Relaxed structures from a DFT study of these cases:
- the reaction OH* + BuSH → SBu* + H2O (BuSH = butanethiol) on amorphous WO3 with 4.1 OH per nm² (a model of tungsten's native oxide)
- the reaction BuSH → SBu* + H* (by S-H scission; BuSH = butanethiol) on amorphous WO3 with 4.1 OH per nm² (a model of tungsten's native oxide)
- butanethiol adsorbed on amorphous WO3 with 4.1 OH per nm² (a model of tungsten's native oxide)

They can include metastable forms and reference structures, such as a clean host or a free molecule. Learned potentials proposed many of the starting structures, and made any amorphous part.

A slab (C4H16O75SW24), relaxed in r2SCAN+rVV10 with the first 41 atoms held:
120
Lattice="13 0 0 -6.5 11.2583 0 0 0 32.5" pbc="T T F"
O 9.265 6.312 6
O 4.03 7.802 6.834
O 5.082 1.396 6.901
O 6.802 7.093 6.996
W 8.525 6.497 7.505
O 9.619 2.319 7.848
W 5.19 7.299 7.954
O -4.59 11.031 8.09
O 8.461 4.839 8.161
O -3.351 7.589 8.39
W 5.209 1.922 8.495
O -0.436 8.037 8.542
O 4.078 3.421 8.591
O 6.772 2.964 8.651
O 0 2.267 8.779
O 4.562 5.848 8.786
O 1.914 5.646 9.039
W 8.707 3.062 9.056
O 5.324 8.605 9.173
O 6.236 0.538 9.312
O -2.498 9.728 9.434
O 3.776 1.086 9.534
O 7.17 6.813 9.628
W -1.751 8.041 9.59
W 3.144 4.679 9.686
W -3.952 10.958 9.659
O -5.116 9.355 10.006
O -2.032 6.262 10.066
O 8.383 1.628 10.191
O 9.856 3.882 10.182
O 2.038 3.284 10.321
W 0.402 2.379 10.408
O 1.269 0.734 10.642
W 6.707 8.163 10.662
O -0.513 4.042 10.75
W 7.045 0.512 11.014
O 11.819 1.503 11.228
O 2.555 7.682 11.188
O 1.342 10.29 11.179
O 3.686 5.254 11.292
O -0.996 8.367 11.286
O 5.691 9.834 11.323
W -1.93 4.935 11.451
O 5.276 7.296 11.643
O 5.37 0.183 11.744
O -3.506 10.406 11.788
O 9.246 5.731 12.025
O 7.76 7.875 12.178
W 5.129 11.236 12.231
O -1.006 6.114 12.442
W 3.579 7.037 12.366
O 7.253 1.646 12.513
O 3.253 1.692 12.656
O 3.479 10.956 12.729
O 10.642 3.741 12.776
O 0.64 2.836 12.865
W 3.891 0.146 12.957
W -0.716 8.153 13.178
W 8.741 6.799 13.359
O -2.717 7.685 13.446
O 1 8.659 13.367
O 2.375 5.994 13.466
O 3.579 8.441 13.579
O -1.375 9.692 13.656
O 6.13 11.211 13.679
O 7.253 5.86 14.029
O 4.655 5.844 14.096
O 5.316 0.92 14.259
W 6.802 1.913 14.334
O 8.625 2.909 14.299
O 6.069 3.494 14.32
O 1.43 11.236 14.432
W 0.718 3.258 14.546
W 2.408 9.767 14.457
O -3.704 10.904 14.541
O 9.686 5.459 14.649
O 10.943 1.767 14.662
O 2.6 3.494 14.738
W 10.151 3.71 14.7
O -0.907 4.076 14.793
O -0.575 7.163 14.84
O 8.129 8.225 14.773
H -1.39 6.681 15.049
W 3.097 5.304 15.101
O 3.967 10.46 15.349
H 0.489 5.811 15.393
O 0.428 1.78 15.501
O 1.112 5.059 15.531
W 6.104 5.466 15.462
W -4.689 9.793 15.593
W 11.757 0.507 15.669
O 1.812 8.982 15.873
O 6.704 10.492 16.133
O 7.157 1.872 16.183
O 4.462 4.661 16.179
O 2.902 6.737 16.213
H 2.318 7.545 16.207
O 6.105 6.952 16.276
O 10.13 3.488 16.542
H 7.303 3.522 16.603
O 7.196 4.505 16.597
H 3.186 1.599 16.654
H -1.411 11.198 16.693
H 7.275 1.118 16.845
O -3.79 9.474 16.997
H 10.49 2.746 17.066
O 11.332 1.069 17.229
H 0.673 9.983 17.584
C 3.134 1.529 17.747
C -1.378 11.24 17.784
H 1.496 2.948 17.897
H 2.509 0.661 17.984
H 5.184 2.132 17.985
H 3.102 3.668 18.11
H -1.932 10.393 18.18
C 4.544 1.296 18.289
C 2.492 2.786 18.317
S 0.371 11.076 18.31
H 4.526 1.292 19.384
H 2.379 2.711 19.4
